Relaxed crystal structures

SrAgAsO4 (Cmcm), relaxed in r2SCANh:
{"group": "Cmcm", "cell": {"a": 6.088, "b": 9.656, "c": 7.199}, "sites": [["Ag", "4c", 0, 0.3152, 0.25], ["Sr", "4a", 0, 0, 0], ["As", "4c", 0, 0.6473, 0.25], ["O", "8f", 0, 0.2522, 0.5599], ["O", "8g", 0.2228, 0.5417, 0.25]]}

Sr8Ag7Cu(AsO4)8 (Cmm2), relaxed in r2SCANh:
{"group": "Cmm2", "cell": {"a": 12.176, "b": 14.343, "c": 9.63}, "sites": [["Cu", "2a", 0, 0, 0.3308], ["Ag", "2b", 0, 0.5, 0.3003], ["Ag", "4e", 0, 0.2459, 0.6866], ["Ag", "4d", 0.2417, 0, 0.8147], ["Ag", "4c", 0.25, 0.25, 0.1842], ["As", "2a", 0, 0, 0.6612], ["As", "2b", 0, 0.5, 0.6323], ["As", "4e", 0, 0.2366, 0.3554], ["As", "4d", 0.2535, 0, 0.1488], ["As", "4c", 0.25, 0.25, 0.8524], ["Sr", "4e", 0, 0.1258, 0.0199], ["Sr", "4e", 0, 0.3737, -0.013], ["Sr", "8f", 0.2497, 0.1247, 0.5003], ["O", "4e", 0, 0.129, 0.2828], ["O", "4e", 0, 0.3146, 0.2268], ["O", "4e", 0, 0.0951, 0.7635], ["O", "4e", 0, 0.405, 0.7335], ["O", "8f", 0.2547, 0.1546, 0.7518], ["O", "8f", 0.2532, 0.0957, 0.2486], ["O", "4d", 0.112, 0, 0.5565], ["O", "4d", 0.3907, 0, 0.5227], ["O", "8f", 0.1114, 0.2491, 0.4589], ["O", "4d", 0.1445, 0, 0.0392], ["O", "4d", 0.3693, 0, 0.0507], ["O", "8f", 0.1387, 0.247, 0.9577]]}

Sr8Ag7Cu(AsO4)8 (C2), relaxed in r2SCANh:
{"group": "C2", "cell": {"a": 15.529, "b": 9.637, "c": 12.196, "beta": 113.13}, "sites": [["Cu", "2a", 0, 0.3282, 0], ["Ag", "4c", 0.4878, 0.3102, 0.2361], ["Ag", "2b", 0, 0.3134, 0.5], ["Ag", "4c", 0.2456, 0.6892, 0.124], ["Ag", "4c", 0.7508, 0.682, 0.3775], ["As", "2a", 0, 0.6617, 0], ["As", "4c", 0.4993, 0.6403, 0.2503], ["As", "2b", 0, 0.6472, 0.5], ["As", "4c", 0.2374, 0.3578, 0.1184], ["As", "4c", 0.7487, 0.3503, 0.3744], ["Sr", "4c", 0.1273, 0.0185, 0.0643], ["Sr", "4c", 0.3763, -0.0073, 0.1887], ["Sr", "4c", 0.6242, -0.0031, 0.3118], ["Sr", "4c", 0.8744, -0.001, 0.4379], ["O", "4c", 0.1302, 0.2822, 0.0647], ["O", "4c", 0.3184, 0.2325, 0.1595], ["O", "4c", 0.6532, 0.2495, 0.3284], ["O", "4c", 0.8455, 0.2511, 0.4224], ["O", "4c", 0.0952, 0.7641, 0.0435], ["O", "4c", 0.4032, 0.7404, 0.2029], ["O", "4c", 0.5947, 0.742, 0.2987], ["O", "4c", 0.9045, 0.7478, 0.4471], ["O", "4c", 0.0005, 0.5581, 0.1127], ["O", "4c", 0.4993, 0.5328, 0.3603], ["O", "4c", 0.4993, 0.5336, 0.1397], ["O", "4c", 0.0013, 0.542, 0.3892], ["O", "4c", 0.2486, 0.4608, 0.2354], ["O", "4c", 0.2491, 0.4607, 0.013], ["O", "4c", 0.7504, 0.4564, 0.4864], ["O", "4c", 0.7491, 0.456, 0.2634]]}

TlSr7Ag8SiO4(AsO4)7 (Cm), relaxed in r2SCANh:
{"group": "Cm", "cell": {"a": 14.271, "b": 11.885, "c": 9.547, "beta": 90.61}, "sites": [["Ag", "2a", 0.9843, 0, 0.3279], ["Ag", "2a", 0.473, 0, 0.3184], ["Ag", "2a", 0.224, 0, 0.6521], ["Ag", "2a", 0.7267, 0, 0.6962], ["Ag", "4b", 0.2949, 0.2268, 0.1913], ["Ag", "4b", 0.0316, 0.2563, 0.8145], ["As", "2a", 0.996, 0, 0.6655], ["As", "2a", 0.4954, 0, 0.6498], ["Si", "2a", 0.2481, 0, 0.3326], ["As", "2a", 0.7427, 0, 0.3678], ["As", "4b", 0.2605, 0.2451, 0.8565], ["As", "4b", 0.0257, 0.2463, 0.1473], ["Sr", "2a", 0.8814, 0, 0.9979], ["Sr", "2a", 0.385, 0, 0.9667], ["Tl", "2a", 0.1339, 0, 0.0207], ["Sr", "2a", 0.6348, 0, 0.042], ["Sr", "4b", 0.3735, 0.2411, 0.5302], ["Sr", "4b", 0.1256, 0.2456, 0.4699], ["O", "2a", 0.893, 0, 0.7463], ["O", "2a", 0.3848, 0, 0.7064], ["O", "2a", 0.1456, 0, 0.2468], ["O", "2a", 0.6343, 0, 0.2986], ["O", "2a", 0.0876, 0, 0.7827], ["O", "2a", 0.571, 0, 0.7873], ["O", "2a", 0.332, 0, 0.2177], ["O", "2a", 0.8224, 0, 0.2386], ["O", "4b", 1.0046, 0.1137, 0.5602], ["O", "4b", 0.5114, 0.1145, 0.5489], ["O", "4b", 0.2543, 0.1116, 0.4322], ["O", "4b", 0.7571, 0.1137, 0.4717], ["O", "4b", 0.3682, 0.2357, 0.7909], ["O", "4b", 0.1335, 0.2594, 0.2124], ["O", "4b", 0.181, 0.246, 0.7254], ["O", "4b", 0.4479, 0.266, 0.2788], ["O", "4b", 0.2446, 0.1298, 0.9621], ["O", "4b", 0.7516, 0.1396, 0.9577], ["O", "4b", 0.0163, 0.1308, 0.0407], ["O", "4b", 0.5014, 0.1419, 0.0448]]}

Sr7Ag7CuHg(AsO4)8 (Cm), relaxed in r2SCANh:
{"group": "Cm", "cell": {"a": 14.041, "b": 12.094, "c": 9.642, "beta": 88.11}, "sites": [["Cu", "2a", 0.986, 0, 0.3055], ["Ag", "2a", 0.481, 0, 0.3078], ["Ag", "2a", 0.2094, 0, 0.6872], ["Ag", "2a", 0.7126, 0, 0.6759], ["Ag", "4b", 0.2829, 0.245, 0.1854], ["Ag", "4b", 0.0359, 0.2385, 0.8195], ["As", "2a", 0.98, 0, 0.647], ["As", "2a", 0.4801, 0, 0.6408], ["As", "2a", 0.2343, 0, 0.3473], ["As", "2a", 0.7541, 0, 0.349], ["As", "4b", 0.2661, 0.2467, 0.857], ["As", "4b", 0.0172, 0.2506, 0.1517], ["Sr", "2a", 0.8906, 0, -0.0216], ["Sr", "2a", 0.3819, 0, 0.9699], ["Hg", "2a", 0.1315, 0, 0.0312], ["Sr", "2a", 0.6322, 0, 1.0084], ["Sr", "4b", 0.3653, 0.2482, 0.5287], ["Sr", "4b", 0.1185, 0.2516, 0.479], ["O", "2a", 0.8707, 0, 0.7225], ["O", "2a", 0.3703, 0, 0.7123], ["O", "2a", 0.125, 0, 0.2748], ["O", "2a", 0.6567, 0, 0.2542], ["O", "2a", 0.0578, 0, 0.7788], ["O", "2a", 0.5592, 0, 0.7697], ["O", "2a", 0.3198, 0, 0.2212], ["O", "2a", 0.8551, 0, 0.2467], ["O", "4b", -0.003, 0.1132, 0.5477], ["O", "4b", 0.4969, 0.1105, 0.5362], ["O", "4b", 0.2446, 0.1115, 0.4502], ["O", "4b", 0.7517, 0.1116, 0.4546], ["O", "4b", 0.3764, 0.2395, 0.7863], ["O", "4b", 0.1222, 0.2522, 0.2273], ["O", "4b", 0.1888, 0.2522, 0.7258], ["O", "4b", 0.4301, 0.2497, 0.2764], ["O", "4b", 0.2456, 0.133, 0.9577], ["O", "4b", 0.7562, 0.1412, 0.9605], ["O", "4b", 0.0108, 0.1392, 0.044], ["O", "4b", 0.5031, 0.1368, 0.0506]]}

Sr7Ag7CuCd(AsO4)8 (Cm), relaxed in r2SCANh:
{"group": "Cm", "cell": {"a": 14.068, "b": 12.06, "c": 9.611, "beta": 88.58}, "sites": [["Cu", "2a", 0.9913, 0, 0.3041], ["Ag", "2a", 0.4828, 0, 0.3068], ["Ag", "2a", 0.2122, 0, 0.679], ["Ag", "2a", 0.7166, 0, 0.6808], ["Ag", "4b", 0.2816, 0.244, 0.1866], ["Ag", "4b", 0.0331, 0.2408, 0.8201], ["As", "2a", 0.9837, 0, 0.6549], ["As", "2a", 0.4827, 0, 0.6396], ["As", "2a", 0.2358, 0, 0.3413], ["As", "2a", 0.7567, 0, 0.3535], ["As", "4b", 0.2629, 0.2445, 0.8586], ["As", "4b", 0.0162, 0.2494, 0.1512], ["Sr", "2a", 0.8857, 0, -0.0119], ["Sr", "2a", 0.38, 0, 0.9673], ["Cd", "2a", 0.1271, 0, 0.0205], ["Sr", "2a", 0.6302, 0, 0.0106], ["Sr", "4b", 0.367, 0.2472, 0.5299], ["Sr", "4b", 0.1197, 0.2514, 0.4796], ["O", "2a", 0.8754, 0, 0.7316], ["O", "2a", 0.3726, 0, 0.7084], ["O", "2a", 0.1285, 0, 0.2624], ["O", "2a", 0.6606, 0, 0.2552], ["O", "2a", 0.0647, 0, 0.784], ["O", "2a", 0.5614, 0, 0.7697], ["O", "2a", 0.3233, 0, 0.2194], ["O", "2a", 0.8582, 0, 0.254], ["O", "4b", -0.0009, 0.1138, 0.5552], ["O", "4b", 0.499, 0.1107, 0.5348], ["O", "4b", 0.2452, 0.1115, 0.446], ["O", "4b", 0.7533, 0.1118, 0.4595], ["O", "4b", 0.3729, 0.2359, 0.7892], ["O", "4b", 0.1212, 0.2538, 0.2274], ["O", "4b", 0.1858, 0.2521, 0.7263], ["O", "4b", 0.4297, 0.2511, 0.2761], ["O", "4b", 0.2406, 0.1304, 0.9577], ["O", "4b", 0.7537, 0.1427, 0.9623], ["O", "4b", 0.0105, 0.1369, 0.0447], ["O", "4b", 0.5011, 0.1378, 0.0493]]}

Sr7Ag7CuCd(AsO4)8 (Cm), relaxed in HSE06:
{"group": "Cm", "cell": {"a": 14.423, "b": 12.115, "c": 9.65, "beta": 89.4}, "sites": [["Cu", "2a", 1.0167, 0, 0.3189], ["Ag", "2a", 0.4758, 0, 0.3196], ["Ag", "2a", 0.2504, 0, 0.6812], ["Ag", "2a", 0.7586, 0, 0.6871], ["Ag", "4b", 0.2406, 0.2524, 0.1805], ["Ag", "4b", -0.0175, 0.241, 0.8183], ["As", "2a", 1.0011, 0, 0.6668], ["As", "2a", 0.5022, 0, 0.6401], ["As", "2a", 0.2399, 0, 0.3463], ["As", "2a", 0.7746, 0, 0.3534], ["As", "4b", 0.2374, 0.2447, 0.8512], ["As", "4b", -0.0032, 0.2503, 0.1471], ["Sr", "2a", 0.8691, 0, 0.0307], ["Sr", "2a", 0.3671, 0, 0.9903], ["Cd", "2a", 0.1176, 0, -0.0006], ["Sr", "2a", 0.6229, 0, -0.0098], ["Sr", "4b", 0.376, 0.252, 0.4945], ["Sr", "4b", 0.1249, 0.2518, 0.5056], ["O", "2a", 0.9066, 0, 0.7717], ["O", "2a", 0.4088, 0, 0.7443], ["O", "2a", 0.1414, 0, 0.2517], ["O", "2a", 0.7145, 0, 0.2063], ["O", "2a", 0.0974, 0, 0.7651], ["O", "2a", 0.5991, 0, 0.7339], ["O", "2a", 0.3296, 0, 0.2353], ["O", "2a", 0.8861, 0, 0.2999], ["O", "4b", 0.0002, 0.1136, 0.5643], ["O", "4b", 0.4989, 0.11, 0.5305], ["O", "4b", 0.2454, 0.1119, 0.451], ["O", "4b", 0.7517, 0.1115, 0.4539], ["O", "4b", 0.3296, 0.2368, 0.7428], ["O", "4b", 0.0868, 0.2588, 0.2554], ["O", "4b", 0.1406, 0.2531, 0.7582], ["O", "4b", 0.3975, 0.252, 0.2395], ["O", "4b", 0.2353, 0.1321, 0.9578], ["O", "4b", 0.7483, 0.1427, 0.9542], ["O", "4b", 0.0033, 0.1369, 0.0425], ["O", "4b", 0.4965, 0.1364, 0.0431]]}

Sr4Ag6MgHg(AsO4)6 (P-1), relaxed in r2SCANh:
{"group": "P-1", "cell": {"a": 9.234, "b": 9.055, "c": 9.375, "alpha": 114.85, "beta": 116.29, "gamma": 61.88}, "sites": [["Hg", "1a", 0, 0, 0], ["Mg", "1h", 0.5, 0.5, 0.5], ["Sr", "2i", 0.185, 0.1629, 0.8449], ["Sr", "2i", 0.3734, 0.2783, 0.6577], ["Ag", "2i", 0.3902, 0.7337, 0.9063], ["Ag", "2i", 0.9585, 0.549, 0.7475], ["Ag", "2i", 0.7837, 0.1028, 0.5784], ["As", "2i", 0.7316, 0.4226, 0.8925], ["As", "2i", 0.6359, 0.8861, 0.7307], ["As", "2i", 0.1006, 0.7341, 0.5866], ["O", "2i", 0.7496, 0.2446, 0.9275], ["O", "2i", 0.905, 0.386, 0.8509], ["O", "2i", 0.4681, 1.0285, 0.8013], ["O", "2i", 0.6582, -0.0299, 0.6167], ["O", "2i", 0.1379, 0.5675, 0.6478], ["O", "2i", 0.268, 0.6965, 0.5304], ["O", "2i", 0.1837, 0.1514, 0.1041], ["O", "2i", 0.0896, 0.9151, 0.7502], ["O", "2i", 0.3042, 0.4006, 0.9459], ["O", "2i", 0.0845, 0.2207, 0.5694], ["O", "2i", 0.5494, 0.4649, 0.7312], ["O", "2i", 0.3814, 0.3076, 0.3924]]}

Sr5Ag6Hg(AsO4)6 (P-1), relaxed in r2SCANh:
{"group": "P-1", "cell": {"a": 9.179, "b": 9.1, "c": 9.377, "alpha": 112.47, "beta": 112.8, "gamma": 63.53}, "sites": [["Hg", "1a", 0, 0, 0], ["Sr", "1h", 0.5, 0.5, 0.5], ["Sr", "2i", 0.1683, 0.161, 0.8356], ["Sr", "2i", 0.3315, 0.3299, 0.6649], ["Ag", "2i", 0.4047, 0.7692, 0.913], ["Ag", "2i", 0.9362, 0.5626, 0.7589], ["Ag", "2i", 0.7395, 0.1083, 0.584], ["As", "2i", 0.7334, 0.4274, 0.9187], ["As", "2i", 0.611, 0.9012, 0.749], ["As", "2i", 0.0628, 0.7678, 0.5907], ["O", "2i", 0.7692, 0.2635, 0.9856], ["O", "2i", 0.8956, 0.3878, 0.8518], ["O", "2i", 0.4487, 0.9435, 0.8174], ["O", "2i", 0.5737, 0.0624, 0.6802], ["O", "2i", 0.0957, 0.6008, 0.6483], ["O", "2i", 0.2329, 0.733, 0.5376], ["O", "2i", 0.2072, 0.131, 0.1011], ["O", "2i", 0.029, 0.9492, 0.7404], ["O", "2i", 0.2952, 0.3893, 0.9346], ["O", "2i", 0.1119, 0.1967, 0.5638], ["O", "2i", 0.5527, 0.461, 0.7694], ["O", "2i", 0.3612, 0.2834, 0.3958]]}

Sr7Ag7CuHg(AsO4)8 (P1), relaxed in r2SCANh:
{"group": "P1", "cell": {"a": 9.046, "b": 9.134, "c": 12.141, "alpha": 109.18, "beta": 109.47, "gamma": 63.8}, "sites": [["Cu", "1a", 0.6726, 0.3318, -0.0017], ["Ag", "1a", 0.1872, 0.7926, 0.2417], ["Ag", "1a", 0.207, 0.8363, 0.7648], ["Ag", "1a", 0.6927, 0.3256, 0.5057], ["Ag", "1a", 0.5538, 0.9255, 0.1249], ["Ag", "1a", 0.0596, 0.441, 0.874], ["Ag", "1a", 0.0688, 0.4247, 0.3748], ["Ag", "1a", 0.5598, 0.9309, 0.6171], ["As", "1a", 0.3376, 0.6599, -0.0007], ["As", "1a", 0.8586, 0.1279, 0.2494], ["As", "1a", 0.8536, 0.1409, 0.7458], ["As", "1a", 0.343, 0.6501, 0.4978], ["As", "1a", 0.8853, 0.5958, 0.1207], ["As", "1a", 0.4042, 0.1232, 0.8811], ["As", "1a", 0.4117, 0.0976, 0.3775], ["As", "1a", 0.9086, 0.6155, 0.6281], ["Sr", "1a", 0.1107, 0.1473, 0.0668], ["Sr", "1a", 0.8551, 0.893, 0.9368], ["Sr", "1a", 0.3919, 0.3665, 0.1883], ["Sr", "1a", 0.6291, 0.6198, 0.8092], ["Sr", "1a", 0.6373, 0.6211, 0.3153], ["Sr", "1a", 0.3755, 0.3758, 0.6895], ["Hg", "1a", 0.8758, 0.8758, 0.4394], ["Sr", "1a", 0.1202, 0.1257, 0.5581], ["O", "1a", 0.8511, 0.4141, 0.0715], ["O", "1a", 0.5876, 0.156, 0.934], ["O", "1a", 0.0938, 0.5472, 0.1607], ["O", "1a", 0.4517, 0.9164, 0.8416], ["O", "1a", 0.4177, 0.9018, 0.3314], ["O", "1a", 0.1039, 0.616, 0.679], ["O", "1a", 0.6095, 0.0998, 0.4256], ["O", "1a", 0.916, 0.4179, 0.5764], ["O", "1a", 0.3244, 0.8588, 0.0364], ["O", "1a", 0.1402, 0.6623, 0.9533], ["O", "1a", 0.6628, 0.1289, 0.1942], ["O", "1a", 0.8471, 0.3381, 0.787], ["O", "1a", 0.8494, 0.3257, 0.3039], ["O", "1a", 0.656, 0.1457, 0.7003], ["O", "1a", 0.1448, 0.6525, 0.4441], ["O", "1a", 0.3376, 0.8457, 0.5537], ["O", "1a", 0.441, 0.5671, 0.118], ["O", "1a", 0.4502, 0.5506, 0.8914], ["O", "1a", 0.966, 0.0173, 0.3595], ["O", "1a", 0.9628, 0.0327, 0.6356], ["O", "1a", 0.9733, 0.0278, 0.1428], ["O", "1a", 0.9641, 0.0414, 0.8605], ["O", "1a", 0.4514, 0.5519, 0.3873], ["O", "1a", 0.4534, 0.5399, 0.6072], ["O", "1a", 0.7925, 0.7136, 0.2376], ["O", "1a", 0.2862, 0.2117, 0.7623], ["O", "1a", 0.7935, 0.7051, 0.0115], ["O", "1a", 0.2892, 0.2136, 0.9867], ["O", "1a", 0.3032, 0.2031, 0.488], ["O", "1a", 0.7984, 0.72, 0.5143], ["O", "1a", 0.3021, 0.2041, 0.2659], ["O", "1a", 0.7945, 0.7137, 0.7351]]}

Sr7Ag7CuHg(AsO4)8 (P1), relaxed in r2SCANh:
{"group": "P1", "cell": {"a": 9.143, "b": 9.227, "c": 12.022, "alpha": 110.05, "beta": 108.65, "gamma": 62.92}, "sites": [["Cu", "1a", 0.6578, 0.3025, 0.9857], ["Ag", "1a", 0.217, 0.8469, 0.2568], ["Ag", "1a", 0.2014, 0.8244, 0.7623], ["Ag", "1a", 0.7001, 0.3289, 0.5027], ["Ag", "1a", 0.5546, 0.9369, 0.1204], ["Ag", "1a", 0.072, 0.4339, 0.8838], ["Ag", "1a", 0.0804, 0.4273, 0.3823], ["Ag", "1a", 0.5623, 0.9328, 0.6195], ["As", "1a", 0.3248, 0.6714, 0.0006], ["As", "1a", 0.8614, 0.1314, 0.2491], ["As", "1a", 0.8571, 0.1422, 0.754], ["As", "1a", 0.3535, 0.6475, 0.4937], ["As", "1a", 0.8607, 0.5813, 0.1103], ["As", "1a", 0.4116, 0.101, 0.8748], ["As", "1a", 0.4222, 0.1027, 0.3801], ["As", "1a", 0.9038, 0.6123, 0.6315], ["Sr", "1a", 0.0955, 0.1601, 0.0636], ["Hg", "1a", 0.8715, 0.8831, 0.9381], ["Sr", "1a", 0.3696, 0.3784, 0.1902], ["Sr", "1a", 0.6352, 0.6159, 0.8068], ["Sr", "1a", 0.6461, 0.5971, 0.2976], ["Sr", "1a", 0.3777, 0.3792, 0.6909], ["Sr", "1a", 0.8769, 0.8717, 0.4412], ["Sr", "1a", 0.1244, 0.1291, 0.5605], ["O", "1a", 0.7799, 0.4358, 0.0814], ["O", "1a", 0.6048, 0.1107, 0.9245], ["O", "1a", 0.0666, 0.4711, 0.1214], ["O", "1a", 0.433, 0.9016, 0.824], ["O", "1a", 0.46, 0.898, 0.3399], ["O", "1a", 0.0978, 0.6077, 0.6666], ["O", "1a", 0.6073, 0.1215, 0.4309], ["O", "1a", 0.912, 0.4166, 0.6007], ["O", "1a", 0.3166, 0.8676, 0.0418], ["O", "1a", 0.1311, 0.6675, 0.9435], ["O", "1a", 0.6607, 0.1553, 0.2046], ["O", "1a", 0.8579, 0.3354, 0.8155], ["O", "1a", 0.8769, 0.3188, 0.3105], ["O", "1a", 0.6602, 0.1531, 0.7026], ["O", "1a", 0.1628, 0.6424, 0.4294], ["O", "1a", 0.338, 0.846, 0.5399], ["O", "1a", 0.4013, 0.591, 0.125], ["O", "1a", 0.4462, 0.5529, 0.8956], ["O", "1a", 0.9732, 0.015, 0.3539], ["O", "1a", 0.9667, 0.0416, 0.6409], ["O", "1a", 0.9652, 0.0255, 0.1318], ["O", "1a", 0.9641, 0.0299, 0.8614], ["O", "1a", 0.4754, 0.5382, 0.3883], ["O", "1a", 0.4476, 0.5515, 0.6102], ["O", "1a", 0.8036, 0.7122, 0.2403], ["O", "1a", 0.3015, 0.2058, 0.7639], ["O", "1a", 0.7829, 0.6999, 0.0088], ["O", "1a", 0.3067, 0.1964, 0.9889], ["O", "1a", 0.3049, 0.2022, 0.4892], ["O", "1a", 0.7939, 0.6978, 0.5109], ["O", "1a", 0.307, 0.1933, 0.2624], ["O", "1a", 0.7928, 0.7296, 0.7441]]}

Sr7Ag7CuHg(AsO4)8 (P1), relaxed in r2SCANh:
{"group": "P1", "cell": {"a": 9.204, "b": 8.872, "c": 12.292, "alpha": 110.55, "beta": 109.45, "gamma": 64.66}, "sites": [["Cu", "1a", 0.663, 0.3176, 0.9975], ["Ag", "1a", 0.1357, 0.7955, 0.2304], ["Ag", "1a", 0.1955, 0.8091, 0.7539], ["Ag", "1a", 0.6828, 0.2756, 0.4845], ["Ag", "1a", 0.5773, 0.9573, 0.1476], ["Ag", "1a", 0.088, 0.4521, 0.8774], ["Hg", "1a", 0.0602, 0.4724, 0.3844], ["Ag", "1a", 0.5906, 0.9391, 0.6258], ["As", "1a", 0.3534, 0.6739, 1.0098], ["As", "1a", 0.8614, 0.1677, 0.2545], ["As", "1a", 0.8714, 0.1438, 0.7516], ["As", "1a", 0.3725, 0.6421, 0.5021], ["As", "1a", 0.8706, 0.595, 0.1162], ["As", "1a", 0.4025, 0.1042, 0.8744], ["As", "1a", 0.3652, 0.103, 0.3654], ["As", "1a", 0.8976, 0.5893, 0.6247], ["Sr", "1a", 0.1103, 0.1522, 0.0577], ["Sr", "1a", 0.8633, 0.8873, 0.9382], ["Sr", "1a", 0.3788, 0.384, 0.1844], ["Sr", "1a", 0.6379, 0.6022, 0.8111], ["Sr", "1a", 0.6098, 0.6717, 0.3237], ["Sr", "1a", 0.3779, 0.3687, 0.6903], ["Ag", "1a", 0.8672, 0.8937, 0.4418], ["Sr", "1a", 0.1259, 0.1068, 0.5573], ["O", "1a", 0.8369, 0.4074, 0.0583], ["O", "1a", 0.5892, 0.127, 0.9235], ["O", "1a", 0.0774, 0.5411, 0.1547], ["O", "1a", 0.43, 0.8953, 0.8308], ["O", "1a", 0.3386, 0.9133, 0.3152], ["O", "1a", 0.0959, 0.5755, 0.6729], ["O", "1a", 0.5698, 0.0601, 0.4048], ["O", "1a", 0.8909, 0.3898, 0.5725], ["O", "1a", 0.3556, 0.8746, 0.0573], ["O", "1a", 0.155, 0.6879, 0.9766], ["O", "1a", 0.662, 0.1895, 0.213], ["O", "1a", 0.887, 0.3389, 0.808], ["O", "1a", 0.8661, 0.3719, 0.3077], ["O", "1a", 0.669, 0.1731, 0.7028], ["O", "1a", 0.1692, 0.6624, 0.4486], ["O", "1a", 0.375, 0.8419, 0.5548], ["O", "1a", 0.4624, 0.561, 0.1151], ["O", "1a", 0.4372, 0.5637, 0.8884], ["O", "1a", 0.9577, 0.0519, 0.3573], ["O", "1a", 0.9728, 0.0238, 0.6404], ["O", "1a", 0.9555, 0.0596, 0.1392], ["O", "1a", 0.9638, 0.0314, 0.8577], ["O", "1a", 0.4734, 0.5342, 0.3903], ["O", "1a", 0.4599, 0.5319, 0.6083], ["O", "1a", 0.7923, 0.7133, 0.2384], ["O", "1a", 0.2927, 0.1998, 0.7605], ["O", "1a", 0.7859, 0.7148, 0.0155], ["O", "1a", 0.2973, 0.2101, 0.9843], ["O", "1a", 0.2724, 0.2255, 0.4822], ["O", "1a", 0.8051, 0.6991, 0.5169], ["O", "1a", 0.2754, 0.2258, 0.2649], ["O", "1a", 0.7946, 0.7031, 0.7366]]}

Sr4Ag6HgCd(AsO4)6 (P-1), relaxed in r2SCANh:
{"group": "P-1", "cell": {"a": 9.104, "b": 9.062, "c": 9.33, "alpha": 112.86, "beta": 113.14, "gamma": 63.45}, "sites": [["Hg", "1a", 0, 0, 0], ["Cd", "1h", 0.5, 0.5, 0.5], ["Sr", "2i", 0.1736, 0.1644, 0.8405], ["Sr", "2i", 0.3424, 0.3203, 0.6618], ["Ag", "2i", 0.3974, 0.763, 0.9055], ["Ag", "2i", 0.942, 0.5553, 0.7495], ["Ag", "2i", 0.7464, 0.104, 0.5879], ["As", "2i", 0.7324, 0.4272, 0.9107], ["As", "2i", 0.6119, 0.8887, 0.7465], ["As", "2i", 0.0759, 0.7593, 0.5876], ["O", "2i", 0.763, 0.2577, 0.9677], ["O", "2i", 0.9013, 0.3912, 0.8551], ["O", "2i", 0.4507, 0.9398, 0.8211], ["O", "2i", 0.5774, 0.0438, 0.6706], ["O", "2i", 0.1099, 0.5941, 0.6492], ["O", "2i", 0.2465, 0.7215, 0.5302], ["O", "2i", 0.2009, 0.142, 0.1059], ["O", "2i", 0.0442, 0.9423, 0.7392], ["O", "2i", 0.3039, 0.392, 0.9379], ["O", "2i", 0.1042, 0.2042, 0.5652], ["O", "2i", 0.5542, 0.4615, 0.754], ["O", "2i", 0.3657, 0.3001, 0.3975]]}

Sr4Ag6HgCd(AsO4)6 (P-1), relaxed in r2SCANh:
{"group": "P-1", "cell": {"a": 9.401, "b": 9.085, "c": 9.442, "alpha": 115.27, "beta": 115.82, "gamma": 61.62}, "sites": [["Hg", "1a", 0, 0, 0], ["Cd", "1h", 0.5, 0.5, 0.5], ["Sr", "2i", 0.1817, 0.1569, 0.8389], ["Sr", "2i", 0.3624, 0.2769, 0.6521], ["Ag", "2i", 0.3942, 0.7162, 0.9058], ["Ag", "2i", 0.9525, 0.553, 0.7476], ["Ag", "2i", 0.7826, 0.1091, 0.5828], ["As", "2i", 0.7392, 0.4186, 0.9033], ["As", "2i", 0.6334, 0.895, 0.7338], ["As", "2i", 0.0911, 0.7439, 0.5938], ["O", "2i", 0.7678, 0.2452, 0.952], ["O", "2i", 0.9003, 0.3795, 0.8446], ["O", "2i", 0.4599, 0.0296, 0.7946], ["O", "2i", 0.652, 0.9863, 0.6247], ["O", "2i", 0.1355, 0.575, 0.6541], ["O", "2i", 0.2635, 0.7238, 0.5601], ["O", "2i", 0.1964, 0.1426, 0.1006], ["O", "2i", 0.0537, 0.9332, 0.7458], ["O", "2i", 0.2944, 0.3989, 0.9398], ["O", "2i", 0.0792, 0.2314, 0.5729], ["O", "2i", 0.5547, 0.4517, 0.7481], ["O", "2i", 0.3695, 0.3035, 0.3933]]}

Sr4Ag6HgCd(AsO4)6 (P1), relaxed in r2SCANh:
{"group": "P1", "cell": {"a": 8.926, "b": 9.13, "c": 9.285, "alpha": 112.6, "beta": 110.58, "gamma": 64.54}, "sites": [["Ag", "1a", 0, 0, 0], ["Cd", "1a", 0.5161, 0.4731, 0.4814], ["Sr", "1a", 0.16, 0.1624, 0.831], ["Sr", "1a", 0.8654, 0.8016, 0.1476], ["Sr", "1a", 0.358, 0.2999, 0.6472], ["Sr", "1a", 0.6828, 0.6506, 0.3309], ["Hg", "1a", 0.3826, 0.756, 0.9152], ["Ag", "1a", 0.6479, 0.201, 0.0574], ["Ag", "1a", 0.962, 0.5639, 0.7282], ["Ag", "1a", 0.0807, 0.3972, 0.2485], ["Ag", "1a", 0.7591, 0.067, 0.6022], ["Ag", "1a", 0.2822, 0.8891, 0.39], ["As", "1a", 0.735, 0.4326, 0.8859], ["As", "1a", 0.2987, 0.5252, 0.0815], ["As", "1a", 0.6044, 0.8574, 0.7402], ["As", "1a", 0.4296, 0.0875, 0.2349], ["As", "1a", 0.0983, 0.7427, 0.5632], ["As", "1a", 0.9385, 0.2116, 0.4135], ["O", "1a", 0.7766, 0.2459, 0.9136], ["O", "1a", 0.2521, 0.7041, 0.0298], ["O", "1a", 0.9036, 0.4186, 0.8361], ["O", "1a", 0.1292, 0.5532, 0.139], ["O", "1a", 0.437, 0.8956, 0.8139], ["O", "1a", 0.5938, 0.0471, 0.1621], ["O", "1a", 0.5519, 0.0202, 0.6696], ["O", "1a", 0.4728, 0.9265, 0.3061], ["O", "1a", 0.1445, 0.5743, 0.6252], ["O", "1a", 0.8956, 0.3735, 0.3433], ["O", "1a", 0.2641, 0.7076, 0.4931], ["O", "1a", 0.7713, 0.2452, 0.4814], ["O", "1a", 0.2462, 0.106, 0.0921], ["O", "1a", 0.7865, 0.8392, 0.8809], ["O", "1a", 0.0649, 0.9171, 0.7207], ["O", "1a", 0.9832, 0.0295, 0.2656], ["O", "1a", 0.3333, 0.3547, 0.9227], ["O", "1a", 0.6951, 0.5991, 0.0495], ["O", "1a", 0.1184, 0.1911, 0.5604], ["O", "1a", 0.914, 0.7718, 0.4223], ["O", "1a", 0.5503, 0.4729, 0.7439], ["O", "1a", 0.4772, 0.4986, 0.2283], ["O", "1a", 0.3916, 0.2716, 0.3833], ["O", "1a", 0.6392, 0.6767, 0.5897]]}
